Relaxed structures from a DFT study of interstitial B in SiC (P63mc); 4H polytype

They can include metastable forms, forms that only their symmetry keeps from distorting, and reference structures, such as a clean host or a free molecule. Many lattices were held, and may come from another functional.

A supercell with the defect (1 B, 36 C and 36 Si atoms, charge +3), relaxed in r2SCAN:
73
Lattice="9.228 0 0 4.614 7.9917 0 0 0 10.0714" pbc="T T T"
Si 4.622 2.668 0.001
Si 7.682 2.669 0.001
Si 6.152 5.318 0.001
B 1.538 0.888 1.253
C 0.107 0.061 1.847
C 2.969 0.062 1.847
C 1.538 2.54 1.847
C 6.152 0.009 1.881
C 4.625 2.67 1.89
C 7.679 2.67 1.89
C 3.084 5.323 1.881
C 6.152 5.315 1.89
C 9.22 5.323 1.881
Si 6.152 1.783 2.538
Si 4.62 4.436 2.538
Si 7.684 4.436 2.538
Si 10.766 4.46 2.531
Si 9.245 7.094 2.531
Si 12.287 7.094 2.531
Si 3.159 1.824 2.605
Si 9.145 1.824 2.605
Si 6.152 7.007 2.605
C 3.079 1.778 4.447
C 6.152 1.779 4.418
C 9.225 1.777 4.447
C 4.617 4.438 4.418
C 7.687 4.438 4.418
C 10.766 4.425 4.404
C 6.152 7.1 4.447
C 9.215 7.111 4.404
C 12.317 7.111 4.404
Si 6.152 0.009 5.034
Si 3.084 5.323 5.034
Si 9.22 5.323 5.034
Si -0.001 -0.001 5.062
Si 3.077 0 5.062
Si 1.538 2.665 5.062
Si 4.629 2.673 5.06
Si 7.675 2.673 5.06
Si 6.152 5.31 5.06
C 4.618 2.666 6.935
C 7.686 2.666 6.935
C 6.152 5.323 6.935
C 9.231 5.33 6.916
C 12.301 5.329 6.916
C 10.766 7.988 6.916
C 0.002 0.001 6.957
C 3.074 0.001 6.957
C 1.538 2.661 6.957
Si 1.538 0.888 7.535
Si 4.628 0.894 7.543
Si 7.676 0.894 7.543
Si 3.089 3.561 7.543
Si 9.215 3.561 7.543
Si 4.613 6.2 7.543
Si 7.691 6.2 7.543
Si 10.766 6.216 7.544
Si 6.152 3.552 7.564
C 4.631 0.897 9.442
C 7.674 0.898 9.442
C 3.093 3.561 9.442
C 9.211 3.561 9.442
C 4.614 6.197 9.442
C 7.69 6.197 9.442
C 10.766 6.216 9.443
C 6.152 3.552 9.459
C 1.538 0.888 9.594
Si 10.766 2.764 9.992
Si 7.777 7.942 9.992
Si 13.756 7.941 9.992
Si 9.234 5.331 10.061
Si 12.298 5.331 10.061
Si 10.766 7.985 10.061

A supercell with the defect (1 B, 128 C and 128 Si atoms, charge +3), relaxed in r2SCAN:
257
Lattice="12.304 0 0 6.152 10.6556 0 0 0 20.1428" pbc="T T T"
B 1.534 0.884 1.256
C 0.112 0.065 1.837
C 2.964 0.066 1.839
C 1.539 2.534 1.839
C 6.138 0.007 1.879
C 9.242 0.008 1.879
C 4.629 2.673 1.884
C 7.689 2.665 1.884
C 10.749 2.674 1.884
C 3.076 5.313 1.879
C 6.153 5.326 1.884
C 9.226 5.326 1.884
C 12.303 5.313 1.879
C 4.628 8 1.879
C 7.69 7.972 1.883
C 10.753 7.998 1.879
C 13.843 7.992 1.881
Si 6.168 1.782 2.531
Si 9.213 1.782 2.531
Si 7.69 4.44 2.528
Si 4.627 4.451 2.531
Si 10.754 4.452 2.531
Si 13.842 4.469 2.528
Si 6.15 7.087 2.531
Si 9.232 7.087 2.531
Si 12.312 7.109 2.527
Si 15.376 7.109 2.526
Si 10.79 9.754 2.528
Si 13.844 9.762 2.526
Si 16.897 9.756 2.528
Si 3.163 1.827 2.596
Si 12.217 1.829 2.597
Si 7.692 9.665 2.598
C 3.081 1.78 4.435
C 6.155 1.78 4.414
C 9.229 1.78 4.414
C 12.302 1.78 4.435
C 4.618 4.441 4.414
C 7.692 4.442 4.414
C 10.766 4.442 4.414
C 13.844 4.428 4.398
C 6.156 7.103 4.414
C 9.229 7.103 4.414
C 12.306 7.106 4.409
C 15.383 7.106 4.409
C 7.692 9.765 4.435
C 10.756 9.776 4.398
C 13.844 9.77 4.409
C 16.933 9.777 4.397
Si 6.157 0.006 5.045
Si 9.226 0.007 5.044
Si 3.084 5.329 5.045
Si 12.299 5.33 5.045
Si 4.618 7.987 5.044
Si 10.764 7.987 5.045
Si 13.844 7.993 5.047
Si 4.632 2.675 5.065
Si 7.691 2.669 5.051
Si 10.749 2.675 5.065
Si 13.843 2.671 5.065
Si 6.157 5.326 5.051
Si 9.225 5.326 5.051
Si 7.691 7.971 5.065
Si 9.234 10.654 5.065
Si 18.452 10.654 5.064
C 0 0 6.93
C 3.077 0 6.93
C 9.231 -0.001 6.92
C 1.538 2.665 6.93
C 4.615 2.665 6.933
C 7.69 2.664 6.927
C 10.765 2.665 6.933
C 6.152 5.328 6.927
C 9.228 5.328 6.928
C 12.306 5.327 6.921
C 15.378 5.327 6.921
C 7.69 7.99 6.933
C 10.766 7.994 6.921
C 13.842 7.992 6.922
C 16.918 7.995 6.92
C 12.302 10.654 6.921
Si 1.538 0.888 7.569
Si 4.617 0.888 7.567
Si 7.689 0.887 7.56
Si 10.762 0.888 7.567
Si 3.077 3.554 7.567
Si 6.154 3.553 7.568
Si 9.225 3.553 7.568
Si 12.302 3.554 7.567
Si 4.613 6.215 7.56
Si 7.689 6.212 7.568
Si 10.766 6.215 7.56
Si 13.841 6.216 7.561
Si 6.15 8.876 7.567
Si 9.229 8.876 7.567
Si 12.304 8.879 7.561
Si 15.379 8.879 7.56
C 7.688 0.885 9.448
C 4.611 6.215 9.448
C 10.765 6.215 9.448
C 13.84 6.214 9.448
C 12.302 8.878 9.448
C 15.378 8.878 9.447
C 1.536 0.886 9.452
C 4.612 0.886 9.451
C 10.764 0.886 9.451
C 3.074 3.55 9.451
C 6.15 3.55 9.453
C 9.226 3.55 9.453
C 12.302 3.55 9.451
C 7.688 6.214 9.453
C 6.15 8.878 9.451
C 9.226 8.878 9.451
Si 1.537 2.664 10.077
Si 4.613 2.663 10.076
Si 7.689 2.662 10.075
Si 10.765 2.663 10.076
Si 6.15 5.327 10.075
Si 9.228 5.327 10.075
Si 12.304 5.328 10.075
Si 15.378 5.328 10.075
Si 7.689 7.991 10.076
Si 10.766 7.991 10.075
Si 13.841 7.991 10.072
Si 16.916 7.991 10.075
Si 6.15 10.654 10.077
Si 9.228 10.654 10.077
Si 12.303 10.653 10.075
Si 15.379 10.653 10.075
C 0 0 11.964
C 3.075 0 11.964
C 6.151 -0.001 11.961
C 9.228 -0.001 11.961
C 1.538 2.663 11.964
C 4.613 2.663 11.963
C 7.69 2.663 11.96
C 10.766 2.663 11.963
C 3.075 5.327 11.961
C 6.151 5.328 11.96
C 9.228 5.328 11.96
C 12.304 5.327 11.961
C 4.614 7.992 11.961
C 7.69 7.992 11.963
C 10.766 7.992 11.961
C 13.842 7.992 11.959
Si 3.077 1.777 12.587
Si 6.153 1.776 12.586
Si 9.228 1.776 12.586
Si 12.304 1.777 12.587
Si 4.615 4.441 12.586
Si 7.691 4.44 12.586
Si 10.766 4.441 12.586
Si 13.843 4.44 12.587
Si 6.152 7.104 12.586
Si 9.229 7.104 12.586
Si 12.305 7.105 12.585
Si 15.38 7.105 12.585
Si 7.691 9.768 12.587
Si 10.766 9.768 12.587
Si 13.843 9.767 12.585
Si 16.919 9.768 12.587
C 3.078 1.777 14.49
C 6.154 1.777 14.483
C 9.229 1.778 14.483
C 12.306 1.777 14.49
C 4.616 4.442 14.483
C 7.692 4.441 14.483
C 10.768 4.442 14.483
C 13.844 4.439 14.49
C 6.154 7.105 14.483
C 9.23 7.105 14.483
C 12.307 7.106 14.482
C 15.381 7.106 14.482
C 7.692 9.769 14.49
C 10.766 9.77 14.49
C 13.844 9.769 14.482
C 16.922 9.77 14.49
Si 0.003 0.002 15.095
Si 3.075 0.002 15.096
Si 6.155 0.001 15.095
Si 9.226 0.001 15.095
Si 1.539 2.663 15.096
Si 4.619 2.667 15.094
Si 7.691 2.666 15.097
Si 10.763 2.667 15.093
Si 3.079 5.33 15.095
Si 6.154 5.328 15.097
Si 9.228 5.328 15.097
Si 12.303 5.331 15.095
Si 4.614 7.99 15.095
Si 7.691 7.987 15.093
Si 10.768 7.99 15.095
Si 13.843 7.993 15.096
C 0.002 0.001 17.02
C 3.074 0.001 17.02
C 6.154 -0.001 16.991
C 9.226 -0.001 16.991
C 1.538 2.662 17.02
C 4.617 2.666 16.992
C 7.69 2.664 16.993
C 10.762 2.666 16.992
C 3.076 5.33 16.991
C 6.152 5.328 16.993
C 9.228 5.328 16.993
C 12.304 5.33 16.991
C 4.612 7.99 16.991
C 7.69 7.987 16.992
C 10.768 7.99 16.991
C 13.842 7.992 16.992
Si 1.537 0.887 17.578
Si 4.629 0.894 17.602
Si 7.689 0.89 17.612
Si 10.749 0.895 17.601
Si 3.089 3.561 17.602
Si 6.156 3.554 17.614
Si 9.222 3.554 17.614
Si 12.289 3.562 17.602
Si 4.615 6.214 17.612
Si 7.689 6.209 17.614
Si 10.763 6.214 17.612
Si 13.841 6.218 17.612
Si 6.15 8.861 17.601
Si 9.229 8.861 17.602
Si 12.306 8.878 17.612
Si 15.377 8.878 17.612
C 4.63 0.895 19.508
C 7.688 0.889 19.515
C 10.745 0.896 19.508
C 3.091 3.562 19.508
C 6.151 3.551 19.517
C 9.224 3.551 19.517
C 12.284 3.562 19.509
C 4.615 6.212 19.515
C 7.688 6.211 19.517
C 10.761 6.212 19.515
C 13.84 6.214 19.515
C 6.149 8.856 19.508
C 9.227 8.856 19.509
C 12.302 8.878 19.515
C 15.378 8.878 19.515
C 1.536 0.886 19.664
Si 4.626 2.671 20.136
Si 7.688 2.664 20.138
Si 10.751 2.672 20.135
Si 13.84 2.764 20.057
Si 6.152 5.326 20.138
Si 9.225 5.326 20.138
Si 12.299 5.345 20.131
Si 15.383 5.344 20.131
Si 7.689 7.974 20.135
Si 10.778 7.978 20.131
Si 13.841 7.991 20.133
Si 16.905 7.979 20.131
Si 9.314 10.604 20.057
Si 12.32 10.65 20.131
Si 18.367 10.604 20.055
Si 15.362 10.65 20.131

A supercell with the defect (1 B, 36 C and 36 Si atoms, charge +3), relaxed in HSE06 with r2SCAN's correction to the forces for the k-mesh:
73
Lattice="9.2062 0 0 4.6031 7.9728 0 0 0 10.0483" pbc="T T T"
B 1.534 0.885 1.246
C 0.109 0.062 1.838
C 2.96 0.062 1.838
C 1.534 2.532 1.838
C 6.137 0.009 1.872
C 4.614 2.664 1.88
C 7.66 2.663 1.88
C 3.077 5.31 1.872
C 6.137 5.301 1.88
C 9.198 5.31 1.872
Si 6.14 1.781 2.528
Si 4.612 4.428 2.528
Si 7.668 4.428 2.528
Si 10.743 4.447 2.519
Si 9.223 7.081 2.518
Si 12.264 7.08 2.518
Si 3.155 1.822 2.597
Si 9.125 1.822 2.597
Si 6.14 6.992 2.597
C 3.077 1.779 4.435
C 6.144 1.781 4.403
C 9.21 1.779 4.435
C 4.612 4.434 4.403
C 7.675 4.434 4.403
C 10.747 4.419 4.389
C 6.144 7.09 4.435
C 9.199 7.1 4.389
C 12.295 7.101 4.389
Si 0.002 0.003 5.049
Si 3.072 0.003 5.049
Si 6.14 0.012 5.016
Si 1.537 2.662 5.049
Si 4.621 2.67 5.044
Si 7.659 2.67 5.044
Si 3.079 5.314 5.016
Si 6.14 5.301 5.044
Si 9.202 5.314 5.016
C 0.003 0.001 6.941
C 3.067 0.002 6.941
C 1.535 2.654 6.941
C 4.608 2.66 6.915
C 7.668 2.66 6.915
C 6.138 5.31 6.915
C 9.21 5.317 6.895
C 12.272 5.317 6.894
C 10.741 7.969 6.894
Si 1.532 0.883 7.521
Si 4.616 0.89 7.522
Si 7.655 0.89 7.522
Si 6.135 3.541 7.543
Si 3.08 3.55 7.522
Si 9.191 3.551 7.522
Si 4.599 6.183 7.522
Si 7.671 6.183 7.522
Si 10.738 6.199 7.522
C 4.614 0.891 9.415
C 7.648 0.891 9.416
C 3.08 3.548 9.416
C 6.131 3.538 9.433
C 9.182 3.548 9.416
C 4.597 6.175 9.415
C 7.665 6.176 9.416
C 10.734 6.196 9.417
C 1.528 0.881 9.571
Si 4.608 2.66 10.045
Si 7.66 2.66 10.045
Si 10.737 2.756 9.963
Si 6.134 5.303 10.045
Si 9.208 5.316 10.034
Si 12.266 5.316 10.033
Si 7.756 7.92 9.963
Si 13.718 7.92 9.962
Si 10.737 7.964 10.033

A supercell with the defect (1 B, 36 C and 36 Si atoms, charge +3), relaxed in PBEsol with r2SCAN's correction to the forces for the k-mesh:
73
Lattice="9.2371 0 0 4.6185 7.9995 0 0 0 10.0796" pbc="T T T"
B 1.539 0.888 1.249
C 0.109 0.062 1.843
C 2.97 0.063 1.843
C 1.539 2.539 1.843
C 6.158 0.009 1.878
C 4.631 2.673 1.885
C 7.685 2.673 1.885
C 3.087 5.327 1.878
C 6.158 5.318 1.885
C 9.229 5.328 1.878
Si 6.161 1.786 2.536
Si 4.627 4.442 2.536
Si 7.695 4.443 2.536
Si 10.779 4.459 2.525
Si 9.251 7.106 2.525
Si 12.306 7.105 2.525
Si 3.167 1.828 2.606
Si 9.155 1.828 2.606
Si 6.16 7.014 2.606
C 6.165 1.787 4.417
C 4.628 4.449 4.417
C 7.701 4.449 4.417
C 10.783 4.434 4.403
C 9.229 7.125 4.403
C 12.336 7.125 4.403
C 3.088 1.786 4.451
C 9.241 1.785 4.451
C 6.165 7.114 4.451
Si 6.161 0.012 5.031
Si 3.089 5.332 5.031
Si 9.233 5.333 5.031
Si 0.002 0.003 5.067
Si 3.083 0.003 5.067
Si 1.542 2.671 5.067
Si 4.637 2.679 5.06
Si 7.685 2.679 5.06
Si 6.161 5.318 5.06
C 4.624 2.669 6.937
C 7.694 2.669 6.937
C 6.159 5.327 6.937
C 9.241 5.335 6.915
C 12.313 5.335 6.915
C 10.777 7.995 6.915
C 0.003 0.001 6.964
C 3.077 0.001 6.964
C 1.54 2.663 6.964
Si 1.537 0.886 7.549
Si 4.632 0.893 7.544
Si 7.681 0.893 7.545
Si 3.09 3.563 7.545
Si 9.222 3.563 7.544
Si 4.614 6.203 7.544
Si 7.698 6.203 7.545
Si 10.775 6.219 7.545
Si 6.156 3.553 7.567
C 4.631 0.895 9.444
C 7.672 0.895 9.444
C 3.092 3.56 9.444
C 9.211 3.561 9.444
C 4.612 6.194 9.444
C 7.69 6.194 9.444
C 10.77 6.217 9.445
C 6.151 3.55 9.462
C 1.533 0.883 9.599
Si 10.773 2.767 9.993
Si 7.783 7.946 9.993
Si 13.763 7.946 9.993
Si 4.623 2.669 10.076
Si 7.685 2.669 10.076
Si 6.154 5.321 10.076
Si 9.24 5.335 10.065
Si 12.306 5.334 10.065
Si 10.773 7.99 10.065
